Relaxed structures: P63/mmc WSe2(0001) on I4/mmm Bi2O2Se(112)

4 cells of WSe2(0001) on 1 of Bi2O2Se(112), with [1-100] along [1-10]; the film is strained by +1.6% and −3.9% in the plane and +1.0% along its normal. The learned potential PET-MAD placed the film on the substrate, for up to three pairs of terminations. DFT then relaxed up to 6 Å on each side of the interface, with the rest of the substrate held and the rest of the film rigid, and the same atoms of each slab alone.

The strained slab of P63/mmc WSe2(0001) alone (32 Se and 16 W atoms), relaxed in r2SCAN+rVV10:
48
Lattice="5.4935 0 0 0 6.7008 0 0 0 38.4" pbc="T T F"
Se 5.392 1.193 7.532
Se 2.645 2.868 7.532
Se 5.392 4.543 7.532
Se 2.645 6.218 7.532
W 1.752 1.193 9.209
W 4.499 2.868 9.21
W 1.752 4.543 9.209
W 4.499 6.218 9.21
Se 5.393 1.193 10.886
Se 2.646 2.868 10.886
Se 5.393 4.543 10.886
Se 2.646 6.218 10.886
Se 3.501 1.19 14.157
Se 0.754 2.865 14.157
Se 3.501 4.54 14.157
Se 0.754 6.216 14.157
W 1.648 1.191 15.837
W 4.395 2.866 15.837
W 1.648 4.541 15.837
W 4.395 6.216 15.837
Se 3.5 1.191 17.517
Se 0.753 2.866 17.517
Se 3.5 4.541 17.517
Se 0.753 6.217 17.517
Se 1.651 1.195 20.762
Se 4.398 2.87 20.762
Se 1.651 4.545 20.762
Se 4.398 6.221 20.762
W 3.504 1.195 22.441
W 0.757 2.87 22.441
W 3.504 4.545 22.441
W 0.757 6.22 22.441
Se 1.653 1.194 24.121
Se 4.4 2.87 24.121
Se 1.653 4.545 24.121
Se 4.4 6.22 24.121
Se 3.507 1.193 27.46
Se 0.76 2.868 27.46
Se 3.507 4.543 27.46
Se 0.76 6.218 27.46
W 1.653 1.194 29.134
W 4.399 2.87 29.134
W 1.653 4.545 29.134
W 4.399 6.22 29.134
Se 3.506 1.194 30.812
Se 0.76 2.869 30.812
Se 3.506 4.545 30.812
Se 0.76 6.22 30.812
